Relaxed surfaces of Cs2La2Ta3NbO14 (Cmm2)

Miller indices refer to the conventional cell with roughly a = 7.8 Å, b = 7.8 Å, c = 22.9 Å. A slab's termination, or an adsorbate's site, needn't be the most stable one. Unless it was free, the lattice is the bulk crystal's, which may come from another functional.

A (001) slab (4 Cs, 4 La, 2 Nb, 28 O and 6 Ta atoms), relaxed in r2SCAN with the first 26 atoms held:
44
Lattice="5.517 0 0 -0.0176 5.517 0 0 0 39.098" pbc="T T F"
O 1.126 1.13 13.896
La 4.198 1.315 13.883
La 1.301 4.202 13.883
O 4.373 4.387 13.896
O 2.75 2.759 15.506
O 2.759 0 15.725
O -0.009 2.759 15.725
O 0 0 16.058
Ta 1.388 1.392 16.152
Ta 4.112 4.125 16.152
O 1.534 1.539 17.92
O 3.965 3.978 17.92
Cs 4.16 1.353 19.536
Cs 1.34 4.164 19.536
O 1.527 1.532 21.223
O 3.972 3.985 21.223
Ta 1.389 1.393 22.986
Ta 4.111 4.124 22.986
O 0 0 23.119
O 2.759 0 23.424
O -0.009 2.759 23.424
O 2.75 2.759 23.631
O 1.139 1.142 25.265
La 4.198 1.315 25.254
La 1.302 4.202 25.254
O 4.361 4.375 25.265
Cs 1.205 4.298 8.772
O 1.525 1.563 9.859
O 3.941 3.987 9.859
Nb 1.389 1.396 11.61
Nb 4.108 4.124 11.61
O 0.135 5.365 11.691
O 2.849 0.06 12.042
O 5.448 2.668 12.042
O 2.707 2.801 12.261
O 2.792 2.717 26.886
O 0.045 2.836 27.097
O 2.664 5.462 27.097
O 5.39 0.126 27.424
Ta 1.386 1.396 27.529
Ta 4.107 4.126 27.529
O 1.546 1.522 29.292
O 3.982 3.966 29.292
Cs 4.275 1.238 30.41

A (001) slab (4 Cs, 4 La, 2 Nb, 28 O and 6 Ta atoms), relaxed in r2SCAN with the first 22 atoms held:
44
Lattice="5.517 0 0 -0.0176 5.517 0 0 0 37.4331" pbc="T T F"
O 2.75 2.759 13.842
O 2.759 0 14.06
O -0.009 2.759 14.06
O 0 0 14.393
Ta 1.388 1.392 14.487
Ta 4.112 4.125 14.487
O 1.534 1.539 16.255
O 3.965 3.978 16.255
Cs 4.16 1.353 17.871
Cs 1.34 4.164 17.871
O 1.527 1.532 19.558
O 3.972 3.985 19.558
Ta 1.389 1.393 21.321
Ta 4.111 4.124 21.321
O 0 0 21.454
O 2.759 0 21.759
O -0.009 2.759 21.759
O 2.75 2.759 21.966
O 1.139 1.142 23.6
La 4.198 1.315 23.589
La 1.302 4.202 23.589
O 4.361 4.375 23.6
O 1.546 1.551 8.155
O 3.954 3.966 8.155
Nb 1.393 1.397 9.837
Nb 4.107 4.12 9.837
O 0 0 10.15
O 2.759 0 10.415
O -0.009 2.759 10.415
O 2.75 2.759 10.593
La 4.186 1.327 12.121
La 1.314 4.19 12.121
O 1.14 1.143 12.302
O 4.36 4.374 12.302
O 2.75 2.759 25.213
O 2.759 0 25.435
O -0.009 2.759 25.435
O 0 0 25.763
Ta 1.386 1.39 25.775
Ta 4.114 4.127 25.775
O 1.511 1.515 27.602
O 3.989 4.002 27.602
Cs 4.193 1.32 28.659
Cs 1.306 4.197 28.659
